Relaxed crystal structures

Ti4RuO10 (P42/mnm), relaxed in r2SCAN:
{"group": "P4_2/mnm", "cell": {"a": 4.607, "c": 14.813}, "sites": [["Ru", "2a", 0, 0, 0], ["Ti", "4e", 0, 0, 0.1978], ["Ti", "4e", 0, 0, 0.3972], ["O", "4f", 0.3011, 0.3011, 0], ["O", "8j", 0.3049, 0.3049, 0.1997], ["O", "8j", 0.3003, 0.3003, 0.3973]]}

HfTiO4 (P2/c), relaxed in HSEsol:
{"group": "P2/c", "cell": {"a": 4.851, "b": 5.087, "c": 4.994, "beta": 97.42}, "sites": [["Hf", "2f", 0.5, 0.7369, 0.25], ["Ti", "2e", 0, 0.1959, 0.25], ["O", "4g", 0.246, 0.0602, 1.0101], ["O", "4g", 0.2617, 0.4265, 0.4067]]}

HfTi4O10 (P42/mnm), relaxed in r2SCAN:
{"group": "P4_2/mnm", "cell": {"a": 4.645, "c": 15.047}, "sites": [["Hf", "2a", 0, 0, 0], ["Ti", "4e", 0, 0, 0.2032], ["Ti", "4e", 0, 0, 0.3981], ["O", "4f", 0.3132, 0.3132, 0], ["O", "8j", 0.3051, 0.3051, 0.2002], ["O", "8j", 0.3, 0.3, 0.3936]]}

HfTi4O10 (P-421m), relaxed in r2SCAN:
{"group": "P-42_1m", "cell": {"a": 4.649, "c": 15.043}, "sites": [["Hf", "2c", 0, 0.5, 0.0532], ["Ti", "2c", 0, 0.5, 0.2566], ["Ti", "2c", 0, 0.5, 0.4514], ["Ti", "2c", 0, 0.5, 0.6464], ["Ti", "2c", 0, 0.5, 0.8413], ["O", "4e", 0.31, 0.81, 0.0573], ["O", "4e", 0.3052, 0.8052, 0.2559], ["O", "4e", 0.3053, 0.8053, 0.4511], ["O", "4e", 0.3053, 0.8053, 0.646], ["O", "4e", 0.3004, 0.8004, 0.8395]]}

HfTi3O8 (P21), relaxed in r2SCAN:
{"group": "P2_1", "cell": {"a": 5.531, "b": 5.241, "c": 9.347, "beta": 90.22}, "sites": [["Hf", "2a", 0.1038, 0.863, 0.8796], ["Ti", "2a", 0.6045, 0.6478, 0.6151], ["Ti", "2a", 0.907, 0.1441, 0.6185], ["Ti", "2a", 0.4159, 0.3647, 0.8705], ["O", "2a", 0.158, 0.1923, 0.7513], ["O", "2a", 0.6609, 0.3222, 0.7392], ["O", "2a", 0.8493, 0.829, 0.727], ["O", "2a", 0.3664, 0.6774, 0.7558], ["O", "2a", 0.1239, 0.5177, 0.9746], ["O", "2a", 0.6051, 0.9706, 0.5188], ["O", "2a", 0.8913, 0.47, 0.5198], ["O", "2a", 0.3957, 0.0486, 0.9821]]}

Ti2O3 (R-3c), relaxed in HSEsol:
{"group": "R-3c", "cell": {"a": 5.136, "c": 13.426}, "sites": [["Ti", "12c", 0, 0, 0.3452], ["O", "18e", 0.3121, 0, 0.25]]}

Mg2Ti3O8 (P4332), relaxed in HSEsol:
{"group": "P4_332", "cell": {"a": 8.356}, "sites": [["Mg", "8c", 0.9957, 0.9957, 0.9957], ["Ti", "12d", 0.125, 0.3676, 0.8824], ["O", "8c", 0.3897, 0.3897, 0.3897], ["O", "24e", 0.1006, 0.1443, 0.3925]]}

SrTiO3 (I4/mcm), relaxed in HSEsol:
{"group": "I4/mcm", "cell": {"a": 5.457, "c": 7.744}, "sites": [["Sr", "4b", 0, 0.5, 0.25], ["Ti", "4c", 0, 0, 0], ["O", "4a", 0, 0, 0.25], ["O", "8h", 0.2319, 0.7319, 0]]}

Ti5Re2O14 (P21/c), relaxed in r2SCAN:
{"group": "P2_1/c", "cell": {"a": 9.778, "b": 4.676, "c": 9.87, "beta": 100.83}, "sites": [["Re", "4e", 0.0635, -0.0036, 0.1257], ["Ti", "4e", 0.2227, 0.9863, 0.4185], ["Ti", "4e", 0.3581, 0.0079, 0.7094], ["Ti", "2b", 0.5, 0, 0], ["O", "4e", 0.9402, 0.2939, 0.1906], ["O", "4e", 0.098, 0.2753, 0.4672], ["O", "4e", 0.2265, 0.3111, 0.748], ["O", "4e", 0.3738, 0.314, 0.0391], ["O", "4e", 0.7979, 0.2998, 0.9072], ["O", "4e", 0.6545, 0.3161, 0.6183], ["O", "4e", 0.5131, 0.3079, 0.3283]]}

Ti5Re2O14 (P21/c), relaxed in r2SCAN:
{"group": "P2_1/c", "cell": {"a": 17.21, "b": 4.685, "c": 5.519, "beta": 90.82}, "sites": [["Re", "4e", 0.0665, 0.9917, 0.1015], ["Ti", "4e", 0.2156, 0.0066, 0.4014], ["Ti", "4e", 0.3572, -0.0035, 0.6998], ["Ti", "2b", 0.5, 0, 0], ["O", "4e", 0.0307, 0.2825, 0.3232], ["O", "4e", 0.1699, 0.3113, 0.609], ["O", "4e", 0.3142, 0.307, 0.9139], ["O", "4e", 0.4571, 0.3083, 0.2128], ["O", "4e", 0.8869, 0.304, 0.1071], ["O", "4e", 0.7436, 0.31, 0.814], ["O", "4e", 0.6002, 0.3079, 0.5121]]}

TiWO4 (P21/c), relaxed in HSEsol:
{"group": "P2_1/c", "cell": {"a": 5.455, "b": 4.666, "c": 9.792, "beta": 93.56}, "sites": [["W", "4e", 0.8933, -0.0102, 0.1059], ["Ti", "4e", 0.6224, 0.9508, 0.3708], ["O", "4e", 0.0958, 0.2787, 0.2092], ["O", "4e", 0.83, 0.2558, 0.4447], ["O", "4e", 0.6037, 0.329, 0.696], ["O", "4e", 0.355, 0.3066, 0.9452]]}

Ti6ReO14 (P-421m), relaxed in r2SCAN:
{"group": "P-42_1m", "cell": {"a": 4.61, "c": 20.806}, "sites": [["Re", "2c", 0, 0.5, 0.0366], ["Ti", "2c", 0, 0.5, 0.1809], ["Ti", "2c", 0, 0.5, 0.3225], ["Ti", "2c", 0, 0.5, 0.4642], ["Ti", "2c", 0, 0.5, 0.6059], ["Ti", "2c", 0, 0.5, 0.7475], ["Ti", "2c", 0, 0.5, 0.8888], ["O", "4e", 0.3051, 0.8051, 0.0376], ["O", "4e", 0.3049, 0.8049, 0.1811], ["O", "4e", 0.3048, 0.8048, 0.3228], ["O", "4e", 0.3048, 0.8048, 0.4646], ["O", "4e", 0.3047, 0.8047, 0.6063], ["O", "4e", 0.305, 0.805, 0.748], ["O", "4e", 0.3024, 0.8024, 0.8896]]}

Ti5TcO12 (P-421m), relaxed in r2SCAN:
{"group": "P-42_1m", "cell": {"a": 4.607, "c": 17.843}, "sites": [["Tc", "2c", 0, 0.5, 0.0422], ["Ti", "2c", 0, 0.5, 0.2102], ["Ti", "2c", 0, 0.5, 0.3755], ["Ti", "2c", 0, 0.5, 0.5408], ["Ti", "2c", 0, 0.5, 0.7061], ["Ti", "2c", 0, 0.5, 0.8712], ["O", "4e", 0.3057, 0.8057, 0.0441], ["O", "4e", 0.305, 0.805, 0.2106], ["O", "4e", 0.3048, 0.8048, 0.376], ["O", "4e", 0.3047, 0.8047, 0.5413], ["O", "4e", 0.3048, 0.8048, 0.7066], ["O", "4e", 0.3028, 0.8028, 0.8713]]}
